Relaxed point defects in K2NbTaO6 (P4mm)

Each is one defect in a periodic cell, named by the atoms that it adds and removes. Nearby atoms may have rearranged, and its site needn't be the most stable one. Unless it was free, the lattice is the bulk crystal's, which may come from another functional.

O in place of one K atom (K15Nb8O49Ta8, charge +2, atomic moments summing to 0.9 μB), loosely relaxed in r2SCAN:
80
Lattice="-11.2658 0 0 0 -11.2658 0 -5.6329 -5.6329 8.0878" pbc="T T T"
O -4.209 -9.832 1.939
Ta -2.827 -8.487 1.909
O -9.833 -7.031 1.935
O -4.21 -7.028 1.925
O -9.818 -4.185 1.905
O -7.054 -4.177 1.884
O -1.398 -4.198 1.934
O -4.212 -1.399 1.938
Nb -5.688 -11.297 2.049
O -9.857 -9.837 1.968
O -7.017 -9.821 1.957
O -1.42 -9.817 1.971
Ta -8.467 -8.503 1.998
O -7.04 -7.022 1.963
O -1.414 -7.032 1.96
O -4.219 -4.205 1.955
Ta -2.833 -2.835 2.033
O -9.856 -1.427 2.028
O -7.05 -1.417 2.011
O -1.41 -1.397 1.96
Nb -11.251 -11.302 2.071
Nb -11.274 -5.654 2.066
Nb -5.64 -5.672 2.08
Ta -8.458 -2.822 2.148
K -2.824 -11.336 3.981
O -11.276 -11.232 3.98
K -8.448 -11.235 4.022
O -5.606 -11.24 3.962
K -11.201 -8.456 3.976
K -5.671 -8.471 3.993
O -8.434 -8.442 3.957
O -2.872 -8.405 3.952
K -8.464 -5.674 4.019
O -5.567 -5.663 4.002
O -11.229 -5.6 3.951
K -2.807 -5.607 4.008
K -11.309 -2.839 4.026
O -8.437 -2.841 4.022
K -5.603 -2.81 4.019
O -2.811 -2.815 3.965
Ta -13.985 -8.587 5.795
O -12.612 -7.107 5.885
O -9.845 -15.458 6.024
O -12.651 -12.678 6.003
O -9.813 -12.663 5.977
O -7.033 -12.689 5.993
O -4.177 -12.648 5.982
O -12.671 -9.861 6.044
O -9.848 -9.834 5.998
O -7.025 -9.841 5.977
O -4.19 -9.778 6.008
O -6.954 -7.058 5.989
O -9.798 -7.006 5.982
O -12.66 -4.21 5.962
O -7.061 -4.196 5.995
O -4.241 -4.188 5.984
Ta -14.106 -14.142 6.103
Ta -8.516 -14.101 6.083
Nb -11.249 -11.347 6.117
Nb -5.667 -11.314 6.101
Ta -8.476 -8.471 6.06
Nb -11.339 -5.677 6.134
Nb -5.745 -5.541 6.15
O -15.261 -6.952 6.363
O -14.659 -6.796 7.68
O -14.116 -8.118 7.948
O -5.702 -16.843 8.028
O -8.436 -14.062 8.021
O -14.072 -14.047 8.019
O -11.24 -11.268 8.005
O -5.619 -11.254 7.999
O -8.436 -8.437 8.002
O -11.261 -5.654 8.013
K -16.874 -14.073 8.082
K -11.316 -14.12 8.074
K -14.089 -11.284 8.067
K -8.443 -11.236 8.068
K -11.256 -8.455 8.065
K -5.665 -8.467 8.073
K -8.485 -5.673 8.078

Ta in place of one O atom (K16Nb8O47Ta9, charge +4, atomic moments summing to 0.8 μB), loosely relaxed in r2SCAN:
80
Lattice="-11.2658 0 0 0 -11.2658 0 -5.6329 -5.6329 8.0878" pbc="T T T"
K -2.843 -11.239 0.004
O -5.586 -5.74 0.003
K -2.783 -5.609 0.004
K -11.252 -2.842 0.016
O -2.749 -2.755 0.01
K -5.62 -2.739 0.049
Nb -11.238 -11.091 1.822
O -7.04 -9.826 1.936
O -4.235 -9.814 1.941
O -9.835 -7.112 1.876
O -1.419 -7.078 1.88
O -9.749 -4.296 1.875
O -6.982 -4.183 1.929
O -4.17 -12.652 2.007
O -9.819 -9.86 2.039
O -1.407 -9.835 1.973
Ta -2.917 -8.41 2.021
O -7.037 -7.016 2.016
O -4.208 -6.992 2.015
Nb -11.269 -5.792 1.992
Nb -5.659 -5.576 2.014
O -12.629 -4.205 1.987
Ta -8.506 -2.806 2.006
Ta -2.776 -2.848 1.979
O -7.063 -1.391 1.959
Nb -5.654 -11.306 2.068
Ta -8.362 -8.423 2.079
O -4.162 -4.174 2.072
O -9.947 -12.721 2.226
O -12.587 -12.637 2.264
O -11.248 -5.879 3.925
K -10.859 -3.58 3.903
K -5.628 -14.044 3.999
O -13.788 -13.876 4.039
K -8.428 -11.248 4.008
O -5.673 -11.225 3.977
K -3.067 -11.062 4.001
K -11.284 -8.466 4.007
K -5.628 -8.454 4.016
O -8.432 -8.415 4.014
O -2.826 -8.403 3.982
K -8.445 -5.665 4
K -14.027 -5.617 4.009
O -5.663 -5.611 4.019
O -8.37 -2.888 3.98
Ta -11.976 -12.684 4.235
O -10.354 -12.696 5.357
O -12.619 -15.401 5.968
Ta -8.405 -14.172 6.034
O -4.298 -12.707 5.977
O -7.193 -12.585 5.993
O -12.865 -12.465 5.951
O -9.762 -9.849 6.029
O -7.019 -9.772 6.025
O -4.209 -9.823 6.033
O -12.639 -9.699 6.041
O -12.725 -6.989 6.036
O -7.059 -6.971 6.021
O -4.237 -6.996 6.001
Nb -5.616 -5.636 5.957
O -9.803 -4.252 6.034
O -4.204 -4.203 5.985
O -7.01 -15.416 6.079
Ta -14.12 -14.124 6.135
Nb -5.678 -11.301 6.095
Ta -14.167 -8.408 6.083
Ta -8.37 -8.388 6.07
O -9.857 -7.077 6.053
Nb -11.292 -5.708 6.148
Nb -11.264 -10.968 6.215
O -14.047 -14.065 8.023
K -11.268 -14.088 8.033
K -5.651 -14.055 8.027
O -8.544 -13.984 7.968
O -5.648 -11.277 7.998
O -14.12 -8.361 8.042
O -5.648 -5.725 8.027
O -11.265 -5.634 8.032
K -14.056 -16.881 8.082
K -14.109 -11.259 8.054

Nb in place of one O atom (K16Nb9O47Ta8, charge +1), loosely relaxed in r2SCAN:
80
Lattice="-11.2658 0 0 0 -11.2658 0 -5.6329 -5.6329 8.0878" pbc="T T T"
O -8.639 -8.673 0.015
Nb -9.321 -10.489 1.11
O -9.66 -12.416 1.909
O -7.383 -10.045 1.897
O -4.357 -9.764 1.948
O -6.916 -7.131 1.881
O -6.983 -1.469 1.883
O -1.339 -1.544 1.855
O -4.19 -12.597 1.977
Nb -5.684 -11.278 2.042
O -1.498 -9.821 1.97
Ta -2.923 -8.396 2
O -9.854 -6.965 1.99
O -4.189 -6.967 1.98
O -1.419 -7.04 1.971
Nb -11.372 -5.564 2.038
Nb -5.654 -5.572 2.032
O -7.108 -4.219 1.984
O -4.241 -4.162 2.021
O -1.482 -4.232 1.98
O -9.918 -4.089 1.951
Ta -8.475 -2.803 2.008
Ta -2.86 -2.772 2.058
Nb -11.507 -11.219 2.243
Ta -8.474 -8.207 2.193
O -2.854 -8.489 3.95
O -11.224 -5.575 3.949
K -5.657 -14.064 4.031
O -14.053 -14.013 4.01
O -8.455 -14.027 3.974
O -5.684 -11.25 3.965
K -11.262 -8.458 4.013
O -5.678 -5.636 4.016
K -2.825 -5.642 3.998
K -11.277 -14.071 4.05
O -11.345 -11.284 4.111
K -2.897 -11.288 4.07
O -8.43 -8.374 4.063
K -5.649 -8.448 4.05
K -8.434 -5.548 4.056
K -8.466 -11.262 4.159
O -12.544 -7.165 5.815
O -4.183 -4.244 5.898
O -7.032 -15.451 6.042
O -9.861 -12.675 6.042
O -7.067 -12.654 6.026
O -4.238 -12.697 6.034
O -12.698 -9.899 6.004
O -4.216 -9.882 5.967
O -9.853 -9.815 6.044
O -7.029 -9.822 6.026
Ta -14.087 -8.538 5.987
O -4.195 -7.081 5.96
O -9.764 -7.004 5.982
Nb -11.167 -5.677 6.02
Nb -5.637 -5.642 6.011
O -12.66 -4.221 5.968
O -9.826 -4.201 5.967
Ta -14.092 -14.15 6.059
Ta -8.458 -14.08 6.062
Nb -5.635 -11.297 6.101
O -7.017 -7.026 6.149
O -12.714 -12.717 6.171
Nb -11.297 -11.311 6.163
Ta -8.443 -8.494 6.163
K -13.687 -6.015 7.477
O -16.562 -16.651 8.036
K -11.319 -14.135 8.048
O -8.487 -14.068 8.03
K -5.75 -13.97 8.048
O -5.631 -11.224 8.029
O -14.072 -8.482 7.972
K -11.266 -8.458 8.049
K -16.852 -8.403 8.047
O -11.217 -5.637 7.96
K -8.443 -16.872 8.07
K -14.112 -11.261 8.074
K -8.476 -11.253 8.076
O -11.263 -11.204 8.085
O -8.495 -8.457 8.068

Nb in place of one O atom (K16Nb9O47Ta8, charge +2, atomic moments summing to 0.9 μB), loosely relaxed in r2SCAN:
80
Lattice="-11.2658 0 0 0 -11.2658 0 -5.6329 -5.6329 8.0878" pbc="T T T"
Nb -9.313 -10.48 1.107
O -1.363 -1.535 1.832
O -9.677 -12.405 1.917
O -7.371 -10.028 1.897
O -4.348 -9.766 1.949
O -6.908 -7.116 1.862
O -6.987 -1.461 1.885
O -4.2 -12.609 1.968
Nb -5.683 -11.28 2.049
O -1.496 -9.827 1.967
Ta -2.927 -8.398 2.005
O -9.844 -6.965 1.978
O -4.19 -6.963 1.981
O -1.412 -7.041 1.977
Nb -11.373 -5.57 2.047
O -7.109 -4.227 1.981
O -4.253 -4.168 2.017
O -1.487 -4.234 1.973
O -9.919 -4.086 1.952
Ta -8.479 -2.803 2.007
Nb -5.652 -5.569 2.063
Ta -2.862 -2.779 2.056
Ta -8.459 -8.196 2.206
Nb -11.525 -11.235 2.252
O -2.849 -8.485 3.95
O -11.219 -5.574 3.946
K -5.663 -14.059 4.037
O -8.454 -14.021 3.964
O -2.79 -14.015 4.001
O -5.684 -11.243 3.954
K -11.263 -8.458 4.01
O -5.682 -5.646 4.013
K -2.816 -5.647 4.01
K -11.269 -14.074 4.053
O -11.332 -11.28 4.102
K -2.906 -11.284 4.07
K -5.644 -8.452 4.057
O -8.428 -8.382 4.06
K -8.439 -5.54 4.059
K -8.457 -11.264 4.158
O -12.538 -7.163 5.82
O -4.187 -4.239 5.891
O -7.03 -15.451 6.033
O -9.865 -12.672 6.035
O -7.066 -12.651 6.027
O -4.235 -12.691 6.023
O -12.693 -9.902 5.996
O -4.215 -9.877 5.971
O -9.854 -9.829 6.044
O -7.028 -9.818 6.019
Ta -14.087 -8.538 5.988
O -4.192 -7.073 5.958
O -9.759 -7.007 5.971
Nb -11.164 -5.68 6.027
O -12.657 -4.213 5.957
O -9.823 -4.199 5.969
Ta -14.09 -14.15 6.056
Ta -8.458 -14.081 6.069
Nb -5.635 -11.298 6.117
Nb -5.636 -5.646 6.05
O -12.71 -12.705 6.164
Nb -11.293 -11.305 6.185
Ta -8.447 -8.499 6.167
O -7.01 -7.02 6.154
K -13.682 -6.011 7.48
O -16.593 -16.683 8.043
K -11.314 -14.141 8.044
O -8.483 -14.063 8.031
O -5.629 -11.225 8.03
O -14.071 -8.476 7.976
K -11.273 -8.454 8.047
K -16.852 -8.41 8.047
O -11.214 -5.632 7.957
K -8.452 -16.869 8.065
O -14.287 -14.336 8.079
K -5.748 -13.977 8.055
K -14.12 -11.255 8.068
K -8.47 -11.26 8.079
O -11.255 -11.198 8.087
O -8.502 -8.46 8.068
